Relaxed structures: P-3m1 Mg3Sb2(0001) on P-3m1 Pd3P2S8(0001)

7 cells of Mg3Sb2(0001) on 3 of Pd3P2S8(0001), with [5-4-10] along [1-100]; the film is strained by −1.5% and −1.5% in the plane and +0.9% along its normal. The learned potential PET-MAD placed the film on the substrate, for up to three pairs of terminations. DFT then relaxed up to 6 Å on each side of the interface, with the rest of the substrate held and the rest of the film rigid, and the same atoms of each slab alone.

The interface (84 Mg, 18 P, 27 Pd, 72 S and 56 Sb atoms), relaxed in r2SCAN+rVV10:
257
Lattice="0 11.8874 0 -10.2948 -5.9437 0 0 0 67.2" pbc="T T F"
S -6.867 -3.965 7.635
S -3.435 1.979 7.635
S -0.004 7.923 7.635
P -6.863 -3.958 9.532
P -3.431 1.985 9.532
P 0 7.929 9.532
S -8.452 -4.874 10.6
S -6.861 -2.127 10.6
S -8.709 1.069 10.603
S -5.021 1.07 10.6
S -1.845 1.069 10.603
S -10.293 3.817 10.6
S -3.429 3.817 10.6
S -5.277 7.013 10.603
S -1.589 7.013 10.6
Pd -8.584 -2.967 11.954
Pd -5.146 -2.968 11.959
Pd -3.435 0 11.956
Pd -8.578 2.976 11.959
Pd -5.152 2.977 11.954
Pd -1.714 2.975 11.959
Pd -6.866 5.944 11.956
Pd -0.003 5.944 11.956
Pd -1.72 8.921 11.954
S -8.71 -1.062 13.307
S -5.019 -1.063 13.312
S -1.847 -1.062 13.307
S -6.862 2.13 13.307
S 0.001 2.13 13.307
S -8.451 4.881 13.312
S -5.279 4.881 13.307
S -1.588 4.881 13.312
S -3.431 8.074 13.307
P -3.432 -1.981 14.37
P -6.863 3.962 14.37
P 0 3.962 14.37
S -6.863 -3.962 14.894
S -3.432 1.981 14.894
S 0 7.925 14.894
S -3.432 -1.981 16.276
S -6.863 3.962 16.276
S 0 3.962 16.276
P -6.863 -3.962 16.8
P -3.432 1.981 16.8
P 0 7.925 16.8
S -8.449 -4.878 17.854
S -6.863 -2.131 17.854
S -8.709 1.065 17.854
S -5.018 1.065 17.854
S -1.845 1.065 17.854
S -3.432 3.813 17.854
S -5.277 7.009 17.854
S -1.586 7.009 17.854
S 0 9.756 17.854
Pd -8.579 -2.972 19.215
Pd -5.147 -2.972 19.215
Pd -3.432 0 19.215
Pd -8.579 2.972 19.215
Pd -5.147 2.972 19.215
Pd -1.716 2.972 19.215
Pd -6.863 5.944 19.215
Pd 0 5.944 19.215
Pd -1.716 8.915 19.215
S -8.709 -1.065 20.577
S -5.018 -1.065 20.577
S -1.845 -1.066 20.577
S -6.863 2.131 20.577
S 0 2.131 20.577
S -8.449 4.878 20.577
S -5.277 4.878 20.577
S -1.586 4.878 20.577
S -3.432 8.075 20.577
P -3.432 -1.981 21.631
P -6.863 3.962 21.631
P 0 3.962 21.631
S -6.863 -3.962 22.155
S -3.432 1.981 22.155
S 0 7.925 22.155
S -3.432 -1.981 23.537
S -6.863 3.962 23.537
S 0 3.962 23.537
P -6.863 -3.962 24.06
P -3.432 1.981 24.06
P 0 7.925 24.06
S -6.874 -2.127 25.102
S -8.707 1.063 25.11
S -5.018 1.074 25.146
S -1.853 1.061 25.145
S -3.426 3.808 25.146
S -8.449 6.998 25.101
S -5.268 7.015 25.101
S -1.589 7.009 25.11
S 0 9.759 25.111
Pd -8.567 -2.993 26.466
Pd -5.17 -2.973 26.466
Pd -3.442 0.004 26.514
Pd -8.591 2.967 26.47
Pd -5.138 2.977 26.515
Pd -1.716 2.96 26.514
Pd -6.853 5.963 26.467
Pd 0.001 5.955 26.47
Pd -1.705 8.906 26.47
S -8.654 -1.053 27.793
S -8.49 4.918 27.796
S -3.446 8.018 27.792
S -10.275 -3.824 27.882
S -5.036 -1.079 27.887
S -6.872 2.136 27.893
S -5.279 4.899 27.886
S -1.577 4.882 27.895
S -1.847 10.808 27.893
P -10.221 -1.941 28.848
P -6.939 4.004 28.849
P -3.432 9.818 28.848
S -9.985 -1.63 30.801
S -7.328 4.043 30.803
S -3.277 9.455 30.801
Mg -5.946 2.897 32.649
Mg -7.5 -1.404 32.704
Mg -2.967 -0.673 32.651
Mg -1.364 3.69 32.652
Mg -8.759 6.068 32.694
Mg -4.307 7.188 32.7
Mg -10.287 1.969 33.133
Sb -5.437 0.292 33.466
Sb -0.965 1.067 33.459
Sb -3.876 4.551 33.462
Sb -6.858 7.911 33.482
Sb -9.807 -0.584 33.984
Sb -8.321 3.666 33.985
Sb -2.446 8.772 33.981
Mg -3.436 1.966 35.211
Mg -9.316 -3.253 35.281
Mg -5.015 -2.222 35.292
Mg -6.266 5.427 35.275
Mg -7.703 1.054 35.371
Mg -2.085 6.126 35.386
Mg -0.519 10.609 35.378
Sb -7.372 -1.449 37.039
Sb -2.986 -0.568 37.017
Sb -5.891 2.818 37.02
Sb -1.507 3.642 37.018
Sb -8.847 6.228 37.039
Sb -4.46 7.058 37.038
Sb -0.031 7.909 37.086
Mg -6.894 -3.979 38.047
Mg -9.836 -0.583 38.047
Mg -5.424 0.266 38.047
Mg -1.012 1.115 38.047
Mg -8.365 3.662 38.047
Mg -3.953 4.512 38.047
Mg -2.482 8.757 38.047
Mg -7.386 -1.434 39.953
Mg -2.974 -0.585 39.953
Mg -5.915 2.812 39.953
Mg -1.503 3.661 39.953
Mg -8.857 6.208 39.953
Mg -4.445 7.057 39.953
Mg -0.033 7.906 39.953
Sb -6.895 -3.981 40.984
Sb -9.836 -0.584 40.984
Sb -5.424 0.265 40.984
Sb -1.012 1.114 40.984
Sb -8.366 3.661 40.984
Sb -3.954 4.51 40.984
Sb -2.483 8.756 40.984
Mg -9.346 -3.13 42.635
Mg -4.934 -2.281 42.635
Mg -7.875 1.115 42.635
Mg -3.463 1.964 42.635
Mg -6.405 5.361 42.635
Mg -1.993 6.21 42.635
Mg -0.522 10.455 42.635
Sb -7.385 -1.433 44.286
Sb -2.973 -0.584 44.286
Sb -5.914 2.813 44.286
Sb -1.502 3.662 44.286
Sb -8.856 6.209 44.286
Sb -4.444 7.058 44.286
Sb -0.032 7.907 44.286
Mg -6.894 -3.979 45.319
Mg -9.836 -0.583 45.319
Mg -5.424 0.266 45.319
Mg -1.012 1.115 45.319
Mg -8.365 3.662 45.319
Mg -3.953 4.512 45.319
Mg -2.482 8.757 45.319
Mg -7.386 -1.434 47.224
Mg -2.974 -0.585 47.224
Mg -5.915 2.812 47.224
Mg -1.503 3.661 47.224
Mg -8.857 6.208 47.224
Mg -4.445 7.057 47.224
Mg -0.033 7.906 47.224
Sb -6.895 -3.981 48.256
Sb -9.836 -0.584 48.256
Sb -5.424 0.265 48.256
Sb -1.012 1.114 48.256
Sb -8.366 3.661 48.256
Sb -3.954 4.51 48.256
Sb -2.483 8.756 48.256
Mg -9.346 -3.13 49.906
Mg -4.934 -2.281 49.906
Mg -7.875 1.115 49.906
Mg -3.463 1.964 49.906
Mg -6.405 5.361 49.906
Mg -1.993 6.21 49.906
Mg -0.522 10.455 49.906
Sb -7.385 -1.433 51.558
Sb -2.973 -0.584 51.558
Sb -5.914 2.813 51.558
Sb -1.502 3.662 51.558
Sb -8.856 6.209 51.558
Sb -4.444 7.058 51.558
Sb -0.032 7.907 51.558
Mg -6.894 -3.979 52.59
Mg -9.836 -0.583 52.59
Mg -5.424 0.266 52.59
Mg -1.012 1.115 52.59
Mg -8.365 3.662 52.59
Mg -3.953 4.512 52.59
Mg -2.482 8.757 52.59
Mg -7.386 -1.434 54.495
Mg -2.974 -0.585 54.495
Mg -5.915 2.812 54.495
Mg -1.503 3.661 54.495
Mg -8.857 6.208 54.495
Mg -4.445 7.057 54.495
Mg -0.033 7.906 54.495
Sb -9.836 -0.585 55.529
Sb -5.424 0.264 55.529
Sb -1.012 1.113 55.529
Sb -8.365 3.66 55.529
Sb -3.953 4.509 55.529
Sb -6.894 7.906 55.529
Sb -2.482 8.755 55.529
Mg -9.348 -3.134 57.127
Mg -4.936 -2.285 57.127
Mg -7.878 1.111 57.127
Mg -3.466 1.961 57.127
Mg -6.407 5.357 57.127
Mg -1.995 6.206 57.127
Mg -0.524 10.451 57.127
Sb -7.388 -1.429 58.858
Sb -2.976 -0.58 58.858
Sb -5.917 2.816 58.858
Sb -1.505 3.665 58.858
Sb -8.859 6.213 58.858
Sb -4.447 7.062 58.858
Sb -0.035 7.911 58.858
Mg -6.897 -3.975 59.645
Mg -9.838 -0.579 59.645
Mg -5.426 0.27 59.645
Mg -1.014 1.119 59.645
Mg -8.368 3.666 59.645
Mg -3.956 4.516 59.645
Mg -2.485 8.761 59.645

The strained slab of P-3m1 Mg3Sb2(0001) alone (84 Mg and 56 Sb atoms), relaxed in r2SCAN+rVV10:
140
Lattice="0 11.8874 0 -10.2948 -5.9437 0 0 0 40.32" pbc="T T F"
Mg -7.373 -1.425 6.779
Mg -2.961 -0.576 6.779
Mg -5.903 2.821 6.779
Mg -1.49 3.67 6.779
Mg -8.844 6.217 6.779
Mg -4.432 7.066 6.779
Mg -0.02 7.915 6.779
Sb -6.883 -3.972 7.535
Sb -9.824 -0.575 7.535
Sb -5.412 0.274 7.535
Sb -1 1.123 7.535
Sb -8.354 3.67 7.535
Sb -3.942 4.519 7.535
Sb -2.471 8.765 7.535
Mg -9.331 -3.129 9.268
Mg -4.919 -2.28 9.268
Mg -7.86 1.117 9.268
Mg -3.448 1.966 9.268
Mg -6.389 5.362 9.268
Mg -1.977 6.211 9.268
Mg -0.507 10.457 9.268
Sb -7.371 -1.431 10.914
Sb -2.959 -0.582 10.914
Sb -5.901 2.814 10.914
Sb -1.489 3.664 10.914
Sb -8.842 6.211 10.914
Sb -4.43 7.06 10.914
Sb -0.018 7.909 10.914
Mg -9.822 -0.582 11.938
Mg -5.41 0.267 11.938
Mg -0.998 1.117 11.938
Mg -8.352 3.664 11.938
Mg -3.94 4.513 11.938
Mg -6.881 7.909 11.938
Mg -2.469 8.758 11.938
Mg -7.372 -1.432 13.843
Mg -2.96 -0.583 13.843
Mg -5.902 2.813 13.843
Mg -1.49 3.662 13.843
Mg -8.843 6.21 13.843
Mg -4.431 7.059 13.843
Mg -0.019 7.908 13.843
Sb -9.823 -0.583 14.875
Sb -5.411 0.266 14.875
Sb -0.999 1.115 14.875
Sb -8.352 3.663 14.875
Sb -3.94 4.512 14.875
Sb -6.881 7.908 14.875
Sb -2.469 8.757 14.875
Mg -9.332 -3.129 16.525
Mg -4.92 -2.28 16.525
Mg -7.862 1.117 16.525
Mg -3.45 1.966 16.525
Mg -6.391 5.362 16.525
Mg -1.979 6.211 16.525
Mg -0.508 10.457 16.525
Sb -7.371 -1.432 18.177
Sb -2.959 -0.582 18.177
Sb -5.901 2.814 18.177
Sb -1.489 3.663 18.177
Sb -8.842 6.21 18.177
Sb -4.43 7.059 18.177
Sb -0.018 7.909 18.177
Mg -9.822 -0.582 19.209
Mg -5.41 0.267 19.209
Mg -0.998 1.117 19.209
Mg -8.352 3.664 19.209
Mg -3.94 4.513 19.209
Mg -6.881 7.909 19.209
Mg -2.469 8.758 19.209
Mg -7.372 -1.432 21.115
Mg -2.96 -0.583 21.115
Mg -5.902 2.813 21.115
Mg -1.49 3.662 21.115
Mg -8.843 6.21 21.115
Mg -4.431 7.059 21.115
Mg -0.019 7.908 21.115
Sb -9.823 -0.583 22.146
Sb -5.411 0.266 22.146
Sb -0.999 1.115 22.146
Sb -8.352 3.663 22.146
Sb -3.94 4.512 22.146
Sb -6.881 7.908 22.146
Sb -2.469 8.757 22.146
Mg -9.332 -3.129 23.797
Mg -4.92 -2.28 23.797
Mg -7.862 1.117 23.797
Mg -3.45 1.966 23.797
Mg -6.391 5.362 23.797
Mg -1.979 6.211 23.797
Mg -0.508 10.457 23.797
Sb -7.371 -1.432 25.448
Sb -2.959 -0.582 25.448
Sb -5.901 2.814 25.448
Sb -1.489 3.663 25.448
Sb -8.842 6.21 25.448
Sb -4.43 7.059 25.448
Sb -0.018 7.909 25.448
Mg -9.822 -0.582 26.48
Mg -5.41 0.267 26.48
Mg -0.998 1.117 26.48
Mg -8.352 3.664 26.48
Mg -3.94 4.513 26.48
Mg -6.881 7.909 26.48
Mg -2.469 8.758 26.48
Mg -7.372 -1.432 28.386
Mg -2.96 -0.583 28.386
Mg -5.902 2.813 28.386
Mg -1.49 3.662 28.386
Mg -8.843 6.21 28.386
Mg -4.431 7.059 28.386
Mg -0.019 7.908 28.386
Sb -9.822 -0.584 29.419
Sb -5.41 0.265 29.419
Sb -0.998 1.114 29.419
Sb -8.351 3.661 29.419
Sb -3.939 4.511 29.419
Sb -6.881 7.907 29.419
Sb -2.469 8.756 29.419
Mg -9.335 -3.133 31.017
Mg -4.923 -2.284 31.017
Mg -7.864 1.113 31.017
Mg -3.452 1.962 31.017
Mg -6.394 5.358 31.017
Mg -1.982 6.207 31.017
Mg -0.511 10.453 31.017
Sb -7.374 -1.428 32.748
Sb -2.962 -0.579 32.748
Sb -5.904 2.818 32.748
Sb -1.492 3.667 32.748
Sb -8.845 6.214 32.748
Sb -4.433 7.063 32.748
Sb -0.021 7.912 32.748
Mg -6.883 -3.974 33.536
Mg -9.825 -0.578 33.536
Mg -5.413 0.272 33.536
Mg -1.001 1.121 33.536
Mg -8.354 3.668 33.536
Mg -3.942 4.517 33.536
Mg -2.471 8.762 33.536
